Relaxed structures from a DFT study of an O vacancy holding one H in amorphous In2O3

They can include metastable forms and reference structures, such as a clean host or a free molecule. Learned potentials proposed many of the starting structures, and made any amorphous part.

A periodic cell (HIn72O107, charge +1), relaxed in r2SCAN:
180
Lattice="13.4625 0 0 0 13.4625 0 0 0 13.4625" pbc="T T T"
In 5.367 3.246 0.048
O 4.016 8.341 0.093
O 7.271 7.038 0.188
In 0.703 2.904 0.269
O 11.728 6.843 0.267
O 12.428 9.503 0.299
O 3.041 11.225 0.472
In 6.919 13.396 0.46
O 9.583 4.499 0.68
O 1.082 7.143 0.696
In 12.391 0.094 0.844
O 12.549 4.212 0.802
In 4.881 10.318 0.754
In 8.354 10.631 0.839
O 5.363 1.26 0.913
In 5.326 6.694 0.852
O 10.865 1.618 0.96
O 0.247 11.916 1.135
O 8.156 1.555 1.161
In 10.785 8.365 1.265
O 6.612 4.183 1.44
O 2.448 3.322 1.532
O 2.919 0.323 1.632
In 8.172 5.786 1.599
O 3.427 6.224 1.655
O 5.764 12.001 1.734
In 12.956 6.082 1.832
In 2.615 8.204 1.921
O 8.367 12.384 1.885
O 0.028 1.767 1.959
In 12.886 10.169 2.35
In 2.1 11.867 2.282
In 9.662 0.427 2.365
In 11.701 2.892 2.478
O 9.615 7.129 2.535
O 4.597 9.185 2.574
O 1.493 9.85 2.572
In 7.805 2.918 2.705
O 10.662 10.01 2.681
In 4.74 0.22 2.787
O 6.281 6.489 2.768
O 7.758 9.775 2.787
In 1.929 1.739 2.945
O 12.652 7.999 2.866
O 11.493 13.031 2.901
In 2.807 4.773 2.989
O 0.938 5.696 3.264
O 9.773 2.222 3.489
O 11.88 4.796 3.452
O 8.331 4.833 3.583
In 6.334 8.386 3.552
In 7.085 11.662 3.637
O 3.663 11.793 3.741
O 1.303 13.312 3.684
O 6.458 0.184 3.899
O 6.275 2.962 4.055
O 2.592 7.958 4.138
In 9.532 8.633 4.097
In 10.12 5.486 4.337
O 12.859 11.181 4.35
O 3.614 1.266 4.361
O 1.877 3.354 4.394
In 6.317 5.03 4.442
In 0.525 7.68 4.422
In 10.734 11.502 4.371
O 12.483 2.166 4.486
O 4.183 4.979 4.54
In 12.937 0.049 4.553
In 3.83 9.777 4.565
O 8.84 12.361 4.627
In 0.103 4.387 4.819
O 7.795 7.905 5
O 5.891 10.592 5.163
O 10.704 7.167 5.286
O 5.04 8.018 5.32
In 2.791 12.927 5.262
In 6.54 1.519 5.486
In 10.726 1.993 5.646
O 10.228 9.919 5.628
In 3.423 6.603 5.71
O 1.123 6.213 5.822
In 3.291 2.994 5.924
O 11.232 13.22 5.855
O 10.323 4.09 5.976
O 2.397 10.423 6.015
O 8.632 1.714 6.178
O 13.235 8.712 6.164
In 0.26 10.779 6.251
O 0.907 12.824 6.297
O 6.884 4.583 6.475
In 6.712 8.801 6.525
In 8.769 12.994 6.6
O 13.11 4.045 6.744
O 5.058 2.272 6.814
In 11.162 8.495 6.825
O 6.713 13.395 6.948
O 3.943 12.828 7.046
O 1.982 1.917 7.174
In 8.623 3.739 7.216
O 3.776 4.876 7.18
In 5.745 11.534 7.212
O 7.623 10.537 7.448
O 2.945 7.567 7.511
In 11.531 4.996 7.627
In 0.691 7.227 7.641
O 11.541 1.755 7.713
O 4.911 9.711 7.848
In 2.843 9.699 7.939
In 0.175 2.532 8.105
In 5.515 4.032 8.055
O 12.089 6.971 8.14
O 12.627 11.12 8.063
In 11.719 13.086 8.137
In 2.036 13.386 8.081
O 9.599 5.37 8.229
O 6.816 7.627 8.244
O 9.719 12.406 8.281
In 5.229 0.685 8.374
O 10.005 8.655 8.58
O 1.134 8.897 8.833
O 0.174 0.384 8.91
O 1.196 5.627 8.91
O 8.911 2.618 8.954
In 3.182 6.033 8.98
In 9.064 10.48 8.994
O 2.216 11.44 9.124
In 8.263 6.548 9.177
O 12.251 3.884 9.317
O 5.803 2.332 9.418
O 6.945 4.886 9.437
O 5.656 12.239 9.424
O 3.435 0.683 9.546
In 5.695 8.786 9.569
In 10.787 2.469 9.802
In 0.206 10.408 9.832
O 4.131 4.421 9.938
In 11.18 7.524 10.027
O 1.152 2.737 10.056
O 4.405 7.244 10.256
O 11.344 0.538 10.388
In 3.195 2.598 10.438
In 7.524 2.774 10.449
O 7.458 9.663 10.428
In 0.347 4.745 10.545
In 3.736 12.132 10.488
O 9.983 11.155 10.759
O 9.318 7.083 10.926
O 4.484 10.064 10.876
In 0.053 0.398 10.958
O 12.255 9.039 10.958
In 5.681 5.438 11.089
H 6.719 7.079 11.117
O 12.377 6.171 11.263
In 6.491 11.305 11.368
O 13.125 11.755 11.366
O 1.853 6.89 11.534
In 3.191 8.515 11.586
In 9.759 13.085 11.552
O 8.589 1.375 11.676
O 10.528 3.479 11.664
O 1.394 9.581 11.774
O 2.199 12.979 11.784
O 6.753 3.797 12.034
In 7.988 8.296 12.123
In 11.359 10.57 12.244
O 5.099 12.617 12.236
O 1.338 4.26 12.337
O 3.815 2.296 12.367
In 0.013 7.898 12.416
O 7.983 12.22 12.565
O 0.015 1.171 12.805
In 11.171 5.092 12.77
In 1.25 11.357 12.804
O 4.562 5.285 12.891
In 3.651 0.368 13.154
In 9.374 2.61 13.204
In 2.473 5.745 13.18
O 9.556 9.305 13.237
O 6.67 9.902 13.156
O 10.916 12.418 13.218

A periodic cell (HIn72O107, charge +1), relaxed in HSE06:
180
Lattice="13.4625 0 0 0 13.4625 0 0 0 13.4625" pbc="T T T"
In 5.386 3.242 0.024
O 4.019 8.338 0.102
O 7.255 7.045 0.172
In 0.672 2.914 0.282
O 11.738 6.847 0.302
O 12.393 9.504 0.304
O 3.035 11.199 0.501
In 6.936 13.403 0.505
O 9.559 4.516 0.625
O 1.076 7.151 0.718
In 12.408 0.088 0.847
In 5.317 6.686 0.834
In 4.873 10.318 0.78
In 8.299 10.627 0.85
O 5.374 1.259 0.898
O 12.549 4.223 0.866
O 10.898 1.618 0.995
O 8.191 1.558 1.14
O 0.248 11.904 1.125
In 10.751 8.379 1.234
O 6.63 4.171 1.415
O 2.931 0.313 1.627
O 2.41 3.321 1.551
In 8.172 5.797 1.576
O 3.421 6.218 1.645
O 5.763 12.011 1.732
In 12.961 6.103 1.868
In 2.618 8.203 1.925
O 8.378 12.386 1.888
O 0.035 1.753 1.96
In 2.088 11.858 2.287
In 9.682 0.423 2.356
In 12.878 10.142 2.357
In 11.733 2.865 2.536
O 9.593 7.155 2.494
O 4.594 9.187 2.586
O 1.48 9.842 2.559
In 7.84 2.929 2.671
O 6.283 6.482 2.749
O 10.667 9.98 2.694
In 4.731 0.207 2.782
O 7.699 9.798 2.767
In 1.927 1.732 2.942
O 12.669 7.994 2.909
O 11.483 13.001 2.9
In 2.8 4.775 2.987
O 0.947 5.702 3.282
O 9.766 2.209 3.482
O 11.897 4.771 3.501
In 6.33 8.37 3.542
O 8.346 4.844 3.559
In 7.082 11.658 3.661
O 3.639 11.783 3.748
O 1.295 13.307 3.676
O 6.424 0.158 3.917
O 6.328 2.936 4.03
O 2.602 7.965 4.137
In 9.555 8.592 4.091
O 3.59 1.257 4.339
O 1.879 3.36 4.404
In 6.315 4.99 4.404
In 10.127 5.422 4.37
In 0.552 7.703 4.441
O 12.854 11.167 4.36
In 10.729 11.48 4.381
In 12.932 0.014 4.544
O 12.46 2.108 4.497
O 4.196 5.022 4.503
In 3.841 9.783 4.576
O 8.833 12.318 4.663
In 0.136 4.433 4.854
O 7.79 7.969 4.987
O 5.878 10.617 5.194
O 10.666 7.125 5.289
O 5.048 8.042 5.317
In 2.787 12.933 5.256
In 6.56 1.512 5.481
O 10.253 9.877 5.603
In 10.732 1.946 5.68
In 3.444 6.619 5.697
O 1.126 6.234 5.832
In 3.262 2.962 5.934
O 11.249 13.195 5.857
O 10.325 4.038 5.991
O 2.39 10.385 6.021
O 8.64 1.68 6.21
O 13.228 8.711 6.175
In 0.265 10.775 6.257
O 0.928 12.81 6.293
O 6.889 4.533 6.437
In 6.72 8.847 6.515
In 8.732 12.946 6.625
O 5.04 2.258 6.769
O 13.093 4.055 6.751
In 11.159 8.46 6.81
O 6.695 13.393 6.945
O 3.92 12.834 7.043
O 1.954 1.91 7.175
In 8.626 3.736 7.212
O 3.788 4.86 7.151
In 5.727 11.542 7.237
O 2.954 7.555 7.501
O 7.628 10.581 7.457
In 11.51 4.991 7.643
O 11.568 1.733 7.727
In 0.691 7.236 7.652
In 2.851 9.693 7.936
O 4.91 9.717 7.861
In 5.523 4.01 8.016
In 0.167 2.539 8.109
O 9.565 5.441 8.128
O 12.088 6.959 8.146
O 12.68 11.156 8.077
In 11.734 13.083 8.132
In 2.023 13.384 8.086
O 6.856 7.692 8.237
O 9.741 12.396 8.275
In 5.204 0.688 8.356
O 10.083 8.726 8.579
O 1.144 8.91 8.818
O 0.188 0.401 8.949
O 1.207 5.68 8.946
In 3.198 6.005 8.938
O 8.977 2.734 8.993
In 9.067 10.487 9.005
O 2.226 11.443 9.123
In 8.237 6.536 9.166
O 5.918 2.319 9.305
O 12.232 3.899 9.315
O 6.907 4.915 9.407
O 5.626 12.254 9.416
O 3.431 0.716 9.541
In 5.689 8.776 9.572
In 10.82 2.46 9.846
In 0.224 10.4 9.835
O 4.128 4.38 9.9
O 1.149 2.821 10.024
In 11.181 7.553 10.026
O 4.392 7.223 10.235
O 11.339 0.522 10.392
In 7.54 2.771 10.435
O 7.434 9.686 10.439
In 3.144 2.605 10.455
In 0.328 4.775 10.543
In 3.724 12.137 10.481
O 9.964 11.16 10.78
O 9.298 7.129 10.875
O 4.468 10.042 10.857
In 0.008 0.348 10.984
O 12.265 9.044 10.972
In 5.643 5.425 11.059
H 6.697 7.085 11.102
O 12.363 6.191 11.278
In 6.463 11.311 11.38
O 13.139 11.728 11.373
O 8.669 1.424 11.644
O 1.848 6.912 11.579
In 3.197 8.508 11.594
In 9.747 13.082 11.557
O 10.671 3.445 11.723
O 1.403 9.581 11.788
O 2.197 12.972 11.797
O 6.705 3.789 11.975
In 7.969 8.303 12.108
In 11.365 10.585 12.24
O 5.042 12.597 12.204
O 3.818 2.294 12.359
O 1.289 4.284 12.36
In 0.019 7.909 12.435
O 7.941 12.269 12.555
O 0.014 1.176 12.802
In 11.212 5.094 12.812
In 1.274 11.35 12.811
O 4.55 5.281 12.88
In 3.655 0.374 13.149
In 9.453 2.599 13.209
In 2.458 5.747 13.19
O 9.51 9.323 13.242
O 6.641 9.926 13.156
O 10.938 12.441 13.191

A periodic cell (HIn72O107, charge +1), relaxed in r2SCAN:
180
Lattice="13.4625 0 0 0 13.4625 0 0 0 13.4625" pbc="T T T"
In 0.931 2.644 0.059
O 12.369 9.52 0.247
In 4.919 3.223 0.349
O 11.813 6.833 0.256
In 5.208 7.029 0.317
In 7.146 0.104 0.441
O 2.895 11.386 0.548
O 9.629 4.6 0.641
In 4.807 10.49 0.571
O 5.329 1.096 0.704
O 1.055 7.304 0.71
In 8.259 10.618 0.84
In 12.158 13.422 0.836
O 12.607 4.217 0.917
O 10.9 1.615 1.178
In 10.771 8.334 1.206
O 0.134 11.918 1.185
O 8.21 1.652 1.413
O 6.605 4.127 1.388
In 8.138 5.712 1.528
O 3.529 6.493 1.588
O 2.965 0.357 1.731
O 3.274 3.375 1.742
O 6.681 7.151 1.713
O 5.861 11.991 1.698
In 13.038 6.077 1.878
In 2.614 8.371 1.865
O 8.464 12.414 1.85
O 0.415 2.039 1.963
In 12.833 10.143 2.345
O 9.597 7.108 2.402
O 4.541 9.331 2.43
In 1.97 11.993 2.37
In 11.96 2.903 2.509
O 1.434 9.938 2.605
O 10.678 9.972 2.647
In 4.8 0.142 2.747
In 9.608 0.517 2.689
In 7.666 2.998 2.875
O 12.671 7.975 2.898
O 7.781 9.762 2.874
O 11.475 13.019 2.949
In 2.19 1.893 3.021
In 3.213 4.996 3.011
O 1.174 5.707 3.183
In 6.207 8.325 3.322
O 12.048 4.828 3.576
O 8.298 4.967 3.589
In 7.151 11.736 3.589
O 9.777 2.383 3.67
O 3.639 11.882 3.747
O 1.342 0.003 3.767
O 6.575 0.37 3.783
In 9.378 8.505 3.995
O 2.638 8.096 4.107
O 4.724 5.685 4.274
In 10.728 11.424 4.336
O 6.348 3.206 4.422
O 2.225 3.575 4.436
In 10.193 5.322 4.357
In 0.612 7.789 4.388
O 12.856 11.192 4.407
O 3.752 1.26 4.457
O 12.554 2.122 4.461
In 3.853 9.926 4.521
O 8.919 12.513 4.546
In 12.949 0.024 4.601
In 0.367 4.518 4.837
O 7.559 7.535 4.84
In 6.66 5.256 4.956
O 5.949 10.781 5.085
O 10.501 7.117 5.247
O 5.052 8.279 5.181
In 2.806 12.976 5.336
In 6.567 1.504 5.55
O 10.064 9.833 5.504
In 3.538 6.783 5.634
In 10.814 2.049 5.67
O 1.22 6.321 5.783
O 11.227 13.25 5.907
In 3.389 2.919 6.026
O 10.325 4.097 6.106
O 13.228 8.754 6.14
O 2.428 10.477 6.058
O 8.686 1.715 6.302
In 0.303 10.823 6.315
In 6.746 8.819 6.381
O 0.911 12.872 6.357
In 8.863 13.032 6.584
O 13.203 4.01 6.693
In 11.143 8.459 6.692
O 5.114 2.229 6.917
O 7.191 4.673 6.891
O 4.001 4.896 6.933
O 6.778 13.361 6.943
In 5.787 11.541 7.137
O 3.974 12.855 7.127
O 2.017 1.921 7.207
O 7.664 10.492 7.332
O 3.036 7.614 7.482
In 8.799 3.502 7.556
In 11.633 4.953 7.64
In 0.723 7.3 7.613
O 4.984 9.692 7.641
O 11.544 1.831 7.766
O 12.113 6.963 8.036
In 2.922 9.775 8.021
O 6.796 7.543 8.078
O 12.613 11.17 8.084
In 2.051 0.004 8.155
In 0.3 2.637 8.22
In 5.638 3.94 8.155
In 11.729 13.159 8.163
O 9.747 12.362 8.264
O 10.037 8.652 8.45
In 5.311 0.641 8.474
O 9.77 5.247 8.527
In 3.25 5.906 8.729
O 1.237 5.653 8.793
O 1.193 8.901 8.859
In 9.07 10.432 8.883
O 0.192 0.519 9.001
In 8.185 6.398 9.05
O 2.073 11.52 9.054
O 6.307 2.219 9.232
O 8.999 2.562 9.37
O 12.383 3.908 9.361
In 5.587 8.649 9.381
O 5.655 12.168 9.468
O 3.542 0.688 9.688
O 4.113 4.276 9.69
O 6.892 4.889 9.702
In 0.116 10.346 9.821
In 10.949 2.491 9.945
In 11.088 7.419 9.912
O 1.366 2.949 10.099
O 4.393 7.065 10.185
O 4.001 9.845 10.225
O 7.259 9.581 10.311
O 11.295 0.441 10.379
In 3.619 12.012 10.434
In 0.491 4.893 10.565
In 3.347 2.571 10.725
In 7.451 2.793 10.832
O 9.172 7.175 10.752
O 9.733 11.077 10.759
O 12.111 8.982 10.878
In 13.453 0.215 11.021
In 5.444 5.281 11.146
O 12.297 6.149 11.203
In 2.967 8.403 11.312
In 6.536 11.305 11.272
O 12.978 11.637 11.38
O 1.657 6.793 11.49
In 9.671 13.052 11.519
O 1.244 9.526 11.749
O 2.046 12.808 11.741
O 5.412 3.089 11.755
O 10.881 3.212 11.913
In 7.942 8.357 11.97
O 8.434 1.199 12.086
H 8.083 3.823 12.171
O 6.588 6.799 12.218
In 11.206 10.482 12.17
O 4.825 12.065 12.242
In 13.329 7.88 12.398
O 1.117 4.392 12.527
O 7.889 12.115 12.593
O 2.918 2.064 12.724
In 11.353 4.996 12.825
O 13.294 1.017 12.856
O 4.296 5.269 12.892
In 1.094 11.24 12.864
O 6.637 9.764 13.139
In 3.523 0.094 13.195
O 9.464 9.246 13.225
O 10.779 12.315 13.162
In 2.324 5.848 13.286
O 3.833 8.594 13.283
In 9.439 2.621 13.351

A periodic cell (HIn72O107, charge +1), relaxed in HSE06:
180
Lattice="13.4625 0 0 0 13.4625 0 0 0 13.4625" pbc="T T T"
In 0.979 2.604 -0.001
O 12.343 9.531 0.233
O 11.812 6.867 0.26
In 5.201 7.028 0.333
In 4.978 3.226 0.373
In 7.154 0.108 0.454
O 2.903 11.393 0.549
O 9.59 4.621 0.604
In 4.798 10.485 0.591
O 5.344 1.087 0.7
O 1.056 7.304 0.718
In 8.217 10.633 0.828
In 12.144 13.4 0.812
O 12.56 4.286 0.946
O 10.939 1.628 1.198
In 10.734 8.365 1.158
O 0.137 11.916 1.162
O 8.24 1.647 1.389
O 6.653 4.11 1.407
In 8.133 5.721 1.551
O 3.511 6.485 1.597
O 2.988 0.346 1.729
O 5.861 11.983 1.702
O 3.367 3.366 1.778
O 6.625 7.101 1.769
O 8.464 12.42 1.844
O 0.497 2.141 1.932
In 13.04 6.108 1.894
In 2.612 8.359 1.886
O 9.552 7.165 2.342
In 12.84 10.12 2.326
O 4.534 9.329 2.443
In 1.966 11.993 2.362
In 12.038 2.917 2.488
O 1.433 9.942 2.57
O 10.708 9.953 2.64
In 4.802 0.116 2.747
In 9.633 0.511 2.668
O 7.776 9.782 2.846
In 7.728 2.991 2.874
O 12.707 7.975 2.924
O 11.467 12.983 2.919
In 2.23 1.9 3.01
In 3.204 4.991 3.017
O 1.173 5.697 3.196
In 6.218 8.358 3.328
O 12.056 4.805 3.618
O 8.316 4.98 3.619
In 7.16 11.726 3.599
O 1.332 0.014 3.736
O 9.704 2.333 3.693
O 6.544 0.32 3.815
O 3.612 11.868 3.759
In 9.38 8.483 3.981
O 2.632 8.101 4.117
O 4.69 5.636 4.33
In 10.732 11.398 4.318
O 12.507 2.073 4.415
O 6.381 3.159 4.389
In 10.208 5.273 4.408
In 0.619 7.803 4.418
O 12.855 11.191 4.413
O 3.743 1.257 4.453
O 2.222 3.568 4.451
In 3.85 9.922 4.537
In 12.945 0 4.572
O 8.928 12.474 4.557
O 7.566 7.605 4.835
In 0.387 4.545 4.861
In 6.629 5.184 4.938
O 5.948 10.772 5.088
O 10.492 7.092 5.227
O 5.048 8.274 5.182
In 2.804 12.997 5.319
In 6.564 1.488 5.55
O 10.085 9.801 5.47
In 10.811 2.014 5.666
In 3.538 6.795 5.652
O 1.222 6.339 5.8
O 11.241 13.256 5.889
In 3.374 2.917 6.046
O 10.339 4.05 6.125
O 13.214 8.755 6.15
O 2.413 10.429 6.069
O 8.679 1.7 6.316
In 0.308 10.824 6.315
O 0.94 12.865 6.335
In 6.74 8.814 6.391
In 8.857 13.033 6.571
O 13.211 4.015 6.706
In 11.14 8.429 6.666
O 5.114 2.223 6.907
O 7.159 4.624 6.868
O 6.776 13.35 6.947
O 3.984 4.873 6.972
In 5.784 11.536 7.13
O 3.973 12.854 7.109
O 2.011 1.921 7.222
O 7.651 10.479 7.353
In 8.789 3.498 7.542
O 3.04 7.598 7.501
In 0.713 7.297 7.629
O 4.978 9.698 7.649
In 11.629 4.927 7.663
O 11.559 1.821 7.762
O 12.103 6.938 8.031
In 2.919 9.767 8.025
O 6.818 7.564 8.099
O 12.653 11.218 8.085
In 11.738 13.174 8.146
In 2.049 13.46 8.145
In 0.304 2.637 8.236
In 5.622 3.927 8.166
O 9.768 12.359 8.222
O 10.117 8.716 8.443
In 5.304 0.635 8.467
O 9.737 5.263 8.464
O 1.238 5.692 8.84
In 3.247 5.9 8.75
O 1.171 8.924 8.825
In 9.092 10.45 8.859
O 0.208 0.529 9.015
O 2.089 11.526 9.046
In 8.171 6.382 9.071
O 6.283 2.212 9.248
O 9.002 2.597 9.363
O 12.374 3.893 9.372
In 5.575 8.652 9.38
O 5.64 12.178 9.473
O 3.539 0.696 9.673
O 4.116 4.28 9.713
O 6.862 4.901 9.696
In 0.118 10.352 9.811
In 11.096 7.448 9.904
In 10.936 2.491 9.962
O 1.378 2.99 10.098
O 4.395 7.068 10.194
O 3.977 9.833 10.22
O 7.217 9.589 10.338
O 11.291 0.451 10.375
In 3.614 12.015 10.424
In 0.475 4.9 10.583
In 3.349 2.57 10.715
O 9.169 7.219 10.717
O 9.727 11.098 10.739
In 7.45 2.79 10.827
O 12.121 8.992 10.878
In 13.435 0.192 11.017
In 5.442 5.285 11.164
O 12.284 6.16 11.206
In 2.975 8.406 11.339
In 6.514 11.316 11.274
O 12.989 11.627 11.37
O 1.657 6.81 11.519
In 9.665 13.057 11.507
O 2.05 12.801 11.742
O 5.415 3.108 11.78
O 1.248 9.526 11.76
O 10.885 3.243 11.918
In 7.921 8.367 11.959
O 8.475 1.217 12.066
H 8.078 3.842 12.135
In 11.204 10.493 12.143
O 6.594 6.804 12.246
O 4.806 12.063 12.228
In 13.33 7.892 12.409
O 1.101 4.396 12.551
O 7.861 12.141 12.581
O 2.919 2.032 12.696
O 13.29 1.004 12.847
In 11.337 5.027 12.843
O 4.296 5.288 12.905
In 1.113 11.243 12.856
O 10.783 12.323 13.125
In 3.539 0.082 13.194
O 9.429 9.281 13.201
O 6.616 9.778 13.15
In 9.461 2.63 13.347
In 2.319 5.851 13.29
O 3.838 8.588 13.299

A periodic cell (HIn72O107, charge +1), relaxed in r2SCAN:
180
Lattice="13.4625 0 0 0 13.4625 0 0 0 13.4625" pbc="T T T"
In 5.277 3.195 0.131
O 4.015 8.42 0.119
In 0.733 2.889 0.262
O 11.755 6.84 0.253
O 12.449 9.512 0.298
O 3.067 11.33 0.47
In 6.92 13.394 0.488
O 9.568 4.516 0.629
In 5.289 6.751 0.734
O 1.073 7.148 0.699
O 12.581 4.209 0.801
In 4.885 10.355 0.787
In 12.387 0.096 0.853
In 8.408 10.65 0.905
O 5.351 1.223 0.964
O 10.88 1.63 0.979
O 0.245 11.927 1.14
O 8.168 1.555 1.159
In 10.83 8.356 1.276
O 6.594 4.165 1.445
O 2.47 3.339 1.528
In 8.117 5.795 1.458
O 3.421 6.264 1.625
O 2.909 0.34 1.686
In 12.974 6.078 1.833
O 5.772 12.005 1.778
In 2.607 8.207 1.95
O 8.365 12.407 1.923
O 0.046 1.773 1.961
In 12.877 10.191 2.349
In 2.089 11.882 2.302
In 9.669 0.446 2.383
O 9.541 7.157 2.431
In 11.735 2.887 2.5
O 6.371 6.607 2.537
O 1.485 9.866 2.538
O 4.57 9.223 2.6
In 7.801 2.925 2.694
O 10.638 10.025 2.66
In 4.727 0.213 2.836
O 7.758 9.788 2.832
O 12.635 8.005 2.855
O 11.488 13.024 2.91
In 1.921 1.751 2.969
In 2.847 4.798 2.971
O 0.965 5.719 3.262
O 9.774 2.247 3.494
O 11.899 4.8 3.452
O 8.316 4.873 3.521
In 6.298 8.39 3.538
In 7.078 11.676 3.678
O 1.288 13.31 3.705
O 3.654 11.794 3.761
O 6.452 0.197 3.93
O 6.291 2.979 4.064
In 9.479 8.61 4.057
O 2.562 7.987 4.16
In 10.108 5.447 4.315
O 3.578 1.245 4.401
O 1.909 3.39 4.372
In 6.368 5.057 4.414
O 4.301 5.202 4.382
In 0.499 7.695 4.429
O 12.838 11.154 4.354
In 10.713 11.48 4.381
O 12.484 2.14 4.492
In 12.927 0.022 4.574
In 3.824 9.785 4.593
O 8.835 12.36 4.658
In 0.139 4.424 4.829
O 7.749 7.86 4.984
O 10.681 7.154 5.227
O 5.89 10.621 5.207
O 5.024 8.052 5.321
In 2.76 12.894 5.294
In 6.537 1.543 5.508
In 10.724 1.964 5.644
O 10.186 9.876 5.606
In 3.409 6.585 5.702
O 1.084 6.229 5.825
O 11.226 13.191 5.867
In 3.212 2.887 5.962
O 10.328 4.064 5.951
O 2.386 10.443 6.027
O 8.64 1.695 6.191
O 13.219 8.703 6.173
In 0.235 10.759 6.267
O 0.873 12.791 6.315
O 6.919 4.588 6.462
In 6.714 8.85 6.502
In 8.737 12.969 6.636
O 13.123 4.026 6.739
O 5.037 2.278 6.797
In 11.152 8.458 6.792
O 3.572 4.72 6.994
O 6.698 13.414 6.971
O 3.927 12.839 7.076
O 1.903 1.831 7.184
In 8.63 3.708 7.209
In 5.727 11.567 7.263
O 2.946 7.568 7.51
O 7.63 10.59 7.458
In 11.529 4.984 7.593
O 11.541 1.728 7.715
In 0.718 7.199 7.679
In 2.833 9.7 7.939
O 4.904 9.718 7.859
In 5.473 4.139 7.987
In 0.126 2.479 8.093
O 9.596 5.397 8.145
O 12.104 6.95 8.133
O 12.6 11.082 8.077
In 11.716 13.054 8.136
In 2.031 13.354 8.111
H 5.155 6.023 8.316
O 6.926 7.754 8.258
O 9.718 12.401 8.31
In 5.233 0.761 8.39
O 10.026 8.645 8.567
O 1.129 8.9 8.837
O 0.155 0.312 8.913
In 3.332 5.99 8.918
O 8.975 2.664 8.965
O 1.313 5.642 8.961
In 9.075 10.462 8.991
In 8.306 6.568 9.138
O 2.225 11.43 9.142
O 5.986 2.445 9.235
O 12.241 3.902 9.289
O 5.666 12.275 9.451
O 3.451 0.722 9.567
In 5.682 8.779 9.562
O 7.051 4.967 9.663
In 10.818 2.457 9.823
In 0.212 10.414 9.841
O 4.03 4.295 9.992
In 11.194 7.531 10.021
O 1.008 2.63 10.106
O 11.347 0.522 10.4
In 7.577 2.826 10.452
In 0.341 4.741 10.509
O 4.646 7.202 10.531
O 7.438 9.619 10.477
In 3.752 12.149 10.492
In 3.034 2.565 10.559
O 9.95 11.122 10.784
O 9.289 7.145 10.918
O 4.485 10.073 10.86
In 0.042 0.418 10.959
O 12.262 9.041 10.966
In 5.598 5.256 11.134
O 12.383 6.174 11.243
In 6.5 11.295 11.397
O 13.117 11.756 11.376
O 1.879 6.921 11.553
In 3.223 8.524 11.613
In 9.754 13.073 11.55
O 8.636 1.387 11.652
O 10.586 3.46 11.683
O 1.415 9.596 11.785
O 2.199 12.972 11.767
O 6.642 3.627 12.077
In 8.063 8.382 12.151
O 1.352 4.23 12.289
In 11.374 10.58 12.251
O 5.116 12.591 12.27
In 0.033 7.914 12.415
O 3.712 2.226 12.459
O 7.986 12.222 12.589
O 0.035 1.148 12.826
In 11.205 5.083 12.772
In 1.247 11.368 12.809
O 4.502 5.215 12.929
In 3.631 0.278 13.208
In 9.394 2.598 13.203
In 2.436 5.732 13.182
O 7.155 6.816 13.196
O 6.713 9.884 13.233
O 10.906 12.419 13.228
O 9.593 9.332 13.275
